Relaxed point defects in SnZr2O5 (C2/c)

Each is one defect in a periodic cell, named by the atoms that it adds and removes. Nearby atoms may have rearranged, and its site needn't be the most stable one. Unless it was free, the lattice is the bulk crystal's, which may come from another functional.

N in place of one O atom (NO79Sn16Zr32, atomic moments summing to 0.8 μB), loosely relaxed in HSE06:
128
Lattice="2.8268 0 -10.244 1.4134 10.4971 -5.122 15.7204 -2.6243 -0.1046" pbc="T T T"
O 17.386 7.9 -14.798
Zr 7.745 9.39 -14.336
Zr 15.764 6.751 -13.94
O 9.398 8.288 -13.88
O 14.503 8.31 -13.355
Sn 17.968 4.058 -13.281
O 6.411 7.871 -13.304
O 11.172 5.288 -13.001
O 11.608 7.835 -12.725
O 8.274 4.818 -12.381
O 16.359 5.251 -12.427
Sn 4.806 9.076 -12.443
O 16.667 2.599 -12.212
O 16.674 7.826 -12.228
Zr 9.954 3.729 -11.908
Zr 9.961 8.976 -11.904
O 13.372 4.82 -11.836
Zr 7.027 6.369 -11.782
Zr 15.051 3.75 -11.378
Zr 12.131 1.106 -11.253
O 8.697 2.206 -11.326
O 8.691 7.458 -11.322
Zr 12.132 6.352 -11.248
O 5.417 5.206 -10.944
O 13.81 2.185 -10.784
O 13.801 7.431 -10.803
Sn 17.26 1.204 -10.724
O 5.733 2.615 -10.729
Sn 17.268 6.448 -10.729
O 5.716 7.869 -10.729
O 10.469 -0.035 -10.443
O 10.468 5.212 -10.437
O 10.905 2.666 -10.163
O 10.903 7.912 -10.161
O 15.644 0.008 -9.869
Sn 4.105 1.431 -9.882
O 15.669 5.258 -9.912
Sn 4.102 6.67 -9.875
O 7.579 0.431 -9.819
O 7.583 5.676 -9.819
O 15.97 7.918 -9.662
O 15.963 2.691 -9.633
O 12.666 0.429 -9.27
Zr 9.255 1.525 -9.348
O 12.679 5.676 -9.273
Zr 9.252 6.77 -9.346
Zr 6.328 4.129 -9.224
Zr 6.32 9.383 -9.222
Zr 14.344 1.501 -8.808
O 7.993 3.041 -8.762
Zr 14.364 6.758 -8.799
O 7.979 8.287 -8.761
Zr 11.419 -1.102 -8.693
Zr 11.433 4.151 -8.688
O 4.711 0.047 -8.385
O 4.713 5.288 -8.382
Sn 16.56 -1.204 -8.172
O 5.014 2.629 -8.172
O 13.098 3.058 -8.225
O 4.996 7.876 -8.166
O 13.094 8.308 -8.219
Sn 16.484 4.095 -8.146
O 9.758 0.038 -7.882
O 9.768 5.286 -7.876
O 10.2 2.586 -7.603
O 10.193 7.836 -7.602
O 6.875 -0.429 -7.255
O 14.942 -0.027 -7.31
Sn 3.399 3.822 -7.313
O 6.881 4.819 -7.257
N 14.997 5.262 -7.28
Sn 3.403 9.042 -7.293
O 15.267 2.53 -7.093
O 15.288 7.908 -7.088
Zr 8.55 3.722 -6.786
Zr 8.543 8.978 -6.789
O 11.958 -0.434 -6.713
Zr 5.617 1.121 -6.66
O 11.973 4.824 -6.706
Zr 5.629 6.356 -6.661
Zr 13.634 -1.518 -6.262
Zr 13.67 3.764 -6.263
O 7.285 2.205 -6.202
O 7.276 7.463 -6.199
Zr 10.722 1.104 -6.13
Zr 10.719 6.349 -6.131
O 4.004 -0.041 -5.822
O 3.999 5.217 -5.819
O 12.384 2.178 -5.669
Sn 15.823 6.402 -5.677
O 12.384 7.444 -5.666
Sn 15.843 1.173 -5.593
O 4.318 2.628 -5.61
O 4.309 7.869 -5.607
O 9.054 -0.038 -5.315
O 9.055 5.213 -5.318
O 9.489 2.665 -5.041
O 9.486 7.912 -5.043
O 14.213 0.001 -4.754
Sn 2.69 1.427 -4.76
Sn 2.703 6.694 -4.771
O 6.164 0.431 -4.692
O 14.237 5.251 -4.695
O 6.17 5.676 -4.699
O 14.554 2.668 -4.536
Zr 7.838 1.522 -4.225
O 11.257 5.677 -4.151
Zr 7.839 6.773 -4.223
O 11.253 0.428 -4.147
Zr 4.91 4.132 -4.102
Zr 12.924 1.522 -3.703
Zr 10.01 -1.1 -3.567
O 6.577 3.047 -3.642
Zr 10.004 4.151 -3.572
O 3.258 0.02 -3.255
O 3.276 5.302 -3.282
Sn 15.14 -1.168 -3.052
O 3.602 2.621 -3.054
O 11.672 3.065 -3.106
O 8.347 0.039 -2.756
O 8.781 2.587 -2.479
O 13.526 0.031 -2.187
Sn 1.984 3.819 -2.195
O 5.455 -0.426 -2.141
O 10.549 -0.422 -1.59
Zr 4.201 1.117 -1.541
Zr 12.23 -1.5 -1.134
O 2.588 -0.054 -0.708

N in place of one O atom (NO79Sn16Zr32, charge -1), loosely relaxed in HSE06:
128
Lattice="2.8268 0 -10.244 1.4134 10.4971 -5.122 15.7204 -2.6243 -0.1046" pbc="T T T"
O 17.337 7.919 -14.78
Zr 7.741 9.383 -14.338
Zr 15.758 6.748 -13.935
O 9.406 8.294 -13.883
Sn 17.962 4.07 -13.291
O 6.434 7.874 -13.292
O 14.492 8.304 -13.346
O 11.169 5.287 -12.998
O 11.607 7.833 -12.72
O 8.292 4.818 -12.374
O 16.347 5.248 -12.422
Sn 4.809 9.065 -12.435
O 16.665 2.608 -12.226
O 16.66 7.817 -12.211
Zr 9.96 3.727 -11.903
Zr 9.964 8.978 -11.903
O 13.361 4.814 -11.831
Zr 7.036 6.369 -11.779
Zr 15.047 3.75 -11.37
Zr 12.127 1.101 -11.25
O 8.702 2.203 -11.323
O 8.705 7.454 -11.323
Zr 12.137 6.353 -11.24
O 5.43 5.207 -10.941
O 13.783 2.189 -10.79
O 13.794 7.43 -10.795
Sn 17.239 1.217 -10.724
O 5.743 2.621 -10.727
Sn 17.249 6.433 -10.714
O 5.752 7.871 -10.722
O 10.465 -0.039 -10.439
O 10.467 5.209 -10.435
O 10.903 2.663 -10.159
O 10.905 7.913 -10.158
O 15.639 0.01 -9.869
Sn 4.113 1.428 -9.876
O 15.631 5.264 -9.922
Sn 4.107 6.681 -9.88
O 7.587 0.429 -9.813
O 7.591 5.677 -9.812
O 15.934 2.679 -9.661
O 15.962 7.909 -9.644
O 12.664 0.422 -9.271
Zr 9.256 1.522 -9.343
O 12.663 5.68 -9.264
Zr 9.257 6.769 -9.344
Zr 6.329 4.132 -9.221
Zr 6.329 9.38 -9.219
Zr 14.344 1.507 -8.814
O 7.994 3.043 -8.762
Zr 14.375 6.721 -8.769
O 7.995 8.291 -8.761
Zr 11.42 -1.104 -8.688
Zr 11.432 4.149 -8.683
O 4.709 0.041 -8.377
O 4.711 5.289 -8.385
Sn 16.539 -1.21 -8.171
O 5.03 2.626 -8.167
O 13.088 3.055 -8.232
O 5.02 7.874 -8.167
O 13.088 8.297 -8.212
Sn 16.544 4.075 -8.126
O 9.76 0.037 -7.879
O 9.76 5.285 -7.875
O 10.195 2.584 -7.6
O 10.196 7.83 -7.599
O 6.879 -0.43 -7.252
O 14.927 -0.037 -7.314
Sn 3.405 3.823 -7.315
O 6.879 4.819 -7.254
N 14.997 5.255 -7.278
Sn 3.398 9.06 -7.308
O 15.258 2.517 -7.101
O 15.281 7.913 -7.08
Zr 8.548 3.724 -6.784
Zr 8.548 8.972 -6.785
O 11.953 -0.437 -6.707
Zr 5.62 1.118 -6.657
O 11.956 4.81 -6.7
Zr 5.621 6.364 -6.661
Zr 13.696 3.79 -6.281
Zr 13.625 -1.528 -6.25
O 7.289 2.203 -6.201
O 7.285 7.453 -6.201
Zr 10.73 1.109 -6.127
Zr 10.717 6.342 -6.129
O 4.013 -0.043 -5.816
O 4.011 5.206 -5.819
O 12.383 2.18 -5.668
Sn 15.85 6.396 -5.658
O 12.369 7.439 -5.666
Sn 15.828 1.17 -5.603
O 4.33 2.621 -5.601
O 4.327 7.87 -5.604
O 9.057 -0.038 -5.314
O 9.048 5.21 -5.316
O 9.489 2.665 -5.038
O 9.486 7.911 -5.039
O 14.202 -0.003 -4.753
Sn 2.705 1.426 -4.755
Sn 2.698 6.683 -4.76
O 6.177 0.427 -4.69
O 14.2 5.245 -4.688
O 6.172 5.679 -4.691
O 14.558 2.67 -4.545
Zr 7.844 1.518 -4.223
Zr 7.839 6.772 -4.22
O 11.252 0.428 -4.143
Zr 4.917 4.132 -4.097
O 11.241 5.68 -4.144
Zr 12.924 1.528 -3.709
Zr 10.019 -1.107 -3.562
O 6.583 3.044 -3.64
Zr 10.002 4.151 -3.568
O 3.297 0.036 -3.254
O 3.301 5.294 -3.263
O 11.665 3.065 -3.107
Sn 15.124 -1.172 -3.042
O 3.611 2.624 -3.047
O 8.349 0.035 -2.754
O 8.781 2.583 -2.479
O 13.513 0.038 -2.184
Sn 1.997 3.823 -2.191
O 5.467 -0.431 -2.13
O 10.545 -0.427 -1.586
Zr 4.207 1.116 -1.536
Zr 12.226 -1.509 -1.128
O 2.596 -0.043 -0.695

N in place of one O atom (NO79Sn16Zr32, charge +1), loosely relaxed in HSE06:
128
Lattice="2.8268 0 -10.244 1.4134 10.4971 -5.122 15.7204 -2.6243 -0.1046" pbc="T T T"
O 17.437 7.882 -14.801
Zr 7.753 9.402 -14.329
Zr 15.779 6.758 -13.935
O 9.389 8.28 -13.873
O 14.521 8.313 -13.354
Sn 17.99 4.052 -13.263
O 6.383 7.874 -13.309
O 11.18 5.289 -12.997
O 11.61 7.838 -12.724
Sn 4.797 9.088 -12.45
O 8.261 4.819 -12.381
O 16.386 5.253 -12.421
O 16.685 2.599 -12.197
O 16.696 7.83 -12.222
Zr 9.956 3.731 -11.905
Zr 9.961 8.977 -11.9
O 13.394 4.827 -11.835
Zr 7.019 6.367 -11.776
Zr 15.063 3.746 -11.374
Zr 12.14 1.109 -11.25
O 8.697 2.209 -11.322
Zr 12.137 6.353 -11.25
O 8.677 7.466 -11.315
O 5.402 5.207 -10.94
O 13.835 2.183 -10.773
O 13.813 7.434 -10.8
Sn 17.278 1.197 -10.719
O 5.728 2.608 -10.727
Sn 17.293 6.453 -10.728
O 5.676 7.869 -10.735
O 10.476 -0.032 -10.442
O 10.475 5.216 -10.433
O 10.912 2.668 -10.16
O 10.904 7.909 -10.16
O 15.655 0.002 -9.863
Sn 4.107 1.431 -9.881
O 15.711 5.253 -9.896
Sn 4.089 6.663 -9.872
O 7.577 0.433 -9.821
O 7.579 5.676 -9.82
O 15.983 7.917 -9.665
O 15.992 2.697 -9.606
O 12.676 0.432 -9.268
Zr 9.26 1.527 -9.344
O 12.703 5.667 -9.278
Zr 9.25 6.77 -9.344
Zr 6.325 4.128 -9.221
Zr 6.314 9.388 -9.226
Zr 14.354 1.497 -8.799
O 7.993 3.042 -8.757
Zr 14.365 6.775 -8.808
O 7.965 8.283 -8.758
Zr 11.426 -1.1 -8.691
Zr 11.439 4.151 -8.686
O 4.712 0.051 -8.385
O 4.714 5.295 -8.38
Sn 16.58 -1.2 -8.167
O 4.997 2.635 -8.175
O 13.114 3.06 -8.213
O 4.965 7.88 -8.166
O 13.109 8.311 -8.215
Sn 16.49 4.087 -8.149
O 9.763 0.037 -7.879
O 9.782 5.288 -7.871
O 10.208 2.59 -7.6
O 10.192 7.84 -7.602
O 6.873 -0.427 -7.253
O 14.963 -0.018 -7.3
Sn 3.398 3.831 -7.309
O 6.883 4.82 -7.256
N 15.034 5.263 -7.274
Sn 3.405 9.041 -7.284
O 15.289 2.547 -7.086
O 15.308 7.904 -7.082
Zr 8.557 3.723 -6.781
Zr 8.542 8.984 -6.789
O 11.97 -0.431 -6.713
Zr 5.614 1.128 -6.661
O 12 4.84 -6.708
Zr 5.635 6.348 -6.657
Zr 13.648 -1.511 -6.263
O 7.284 2.208 -6.198
Zr 13.662 3.747 -6.249
O 7.265 7.475 -6.193
Zr 10.725 1.102 -6.128
Zr 10.726 6.358 -6.127
O 3.995 -0.041 -5.832
O 3.982 5.232 -5.81
O 12.392 2.18 -5.661
Sn 15.812 6.41 -5.679
O 12.405 7.447 -5.656
Sn 15.85 1.18 -5.584
O 4.312 2.64 -5.616
O 4.279 7.871 -5.609
O 9.057 -0.037 -5.312
O 9.068 5.219 -5.314
O 9.492 2.666 -5.037
O 9.489 7.913 -5.043
Sn 2.685 1.433 -4.761
Sn 2.707 6.701 -4.766
O 14.228 0.004 -4.749
O 6.153 0.438 -4.691
O 14.289 5.253 -4.686
O 6.169 5.677 -4.701
O 14.559 2.674 -4.516
Zr 7.837 1.526 -4.222
O 11.285 5.67 -4.152
Zr 7.843 6.774 -4.221
O 11.263 0.426 -4.148
Zr 4.906 4.136 -4.102
Zr 12.933 1.52 -3.691
Zr 10.012 -1.096 -3.568
O 6.576 3.053 -3.638
Zr 10.013 4.15 -3.568
O 3.231 0.011 -3.254
O 3.255 5.312 -3.291
Sn 15.154 -1.166 -3.055
O 3.6 2.621 -3.055
O 11.685 3.065 -3.097
O 8.352 0.04 -2.754
O 8.786 2.592 -2.474
O 13.544 0.029 -2.182
Sn 1.977 3.815 -2.191
O 5.448 -0.422 -2.149
O 10.561 -0.419 -1.591
Zr 4.2 1.12 -1.542
Zr 12.241 -1.496 -1.13
O 2.585 -0.062 -0.716
